Relaxed structures: Pm-3m PrCd(100) on Fm-3m NaCl(100)

1 cell of PrCd(100) on 1 of NaCl(100), with [001] along [011]; the film is strained by +2.0% and +2.0% in the plane and −4.0% along its normal. The learned potential PET-MAD placed the film on the substrate, for up to three pairs of terminations. DFT then relaxed up to 6 Å on each side of the interface, with the rest of the substrate held and the rest of the film rigid, and the same atoms of each slab alone.

The interface (3 Cd, 7 Cl, 7 Na and 3 Pr atoms), relaxed in r2SCAN+rVV10:
20
Lattice="3.9255 0 0 0 3.9255 0 0 0 43.2" pbc="T T F"
Cl 1.966 1.96 7.064
Na 0.003 3.925 7.17
Na 1.974 1.968 9.878
Cl 0.003 3.925 9.909
Na 0 0 12.676
Cl 1.963 1.963 12.676
Cl 0 0 15.452
Na 1.963 1.963 15.452
Na 0 0 18.228
Cl 1.963 1.963 18.228
Na 1.965 1.96 20.992
Cl 0.002 3.922 21.037
Cl 1.967 1.956 23.775
Na 0.005 3.919 23.876
Pr 1.968 1.954 26.728
Cd 0.005 3.915 28.515
Pr 1.968 1.952 30.427
Cd 0.005 3.912 32.349
Pr 1.964 1.94 34.292
Cd 0.004 3.902 36.09

The strained slab of Pm-3m PrCd(100) alone (3 Cd and 3 Pr atoms), relaxed in r2SCAN+rVV10:
6
Lattice="3.9255 0 0 0 3.9255 0 0 0 22.4" pbc="T T F"
Pr 1.969 1.939 6.582
Cd 0.006 3.901 8.333
Pr 1.968 1.939 10.236
Cd 0.005 3.901 12.137
Pr 1.965 1.93 14.081
Cd 0.005 3.891 15.879

The interface (3 Cd, 7 Cl, 7 Na and 3 Pr atoms), relaxed in r2SCAN+rVV10:
20
Lattice="3.9255 0 0 0 3.9255 0 0 0 43.2" pbc="T T F"
Cl 1.966 1.96 7.072
Na 0.003 3.925 7.179
Na 1.974 1.968 9.886
Cl 0.003 3.925 9.918
Na 0 0 12.685
Cl 1.963 1.963 12.685
Cl 0 0 15.46
Na 1.963 1.963 15.46
Na 0 0 18.236
Cl 1.963 1.963 18.236
Na 1.967 1.959 21
Cl 0.005 3.921 21.051
Cl 1.977 1.955 23.776
Na 0.015 3.917 23.895
Cd 1.997 1.961 26.682
Pr 0.033 3.924 28.585
Cd 1.997 1.962 30.531
Pr 0.034 0 32.386
Cd 1.999 1.958 34.368
Pr 0.036 3.918 36.084

The strained slab of Pm-3m PrCd(100) alone (3 Cd and 3 Pr atoms), relaxed in r2SCAN+rVV10:
6
Lattice="3.9255 0 0 0 3.9255 0 0 0 22.4" pbc="T T F"
Cd 2.014 1.957 6.528
Pr 0.049 3.92 8.327
Cd 2.014 1.963 10.266
Pr 0.046 0.002 12.175
Cd 2.012 1.959 14.157
Pr 0.048 3.919 15.872
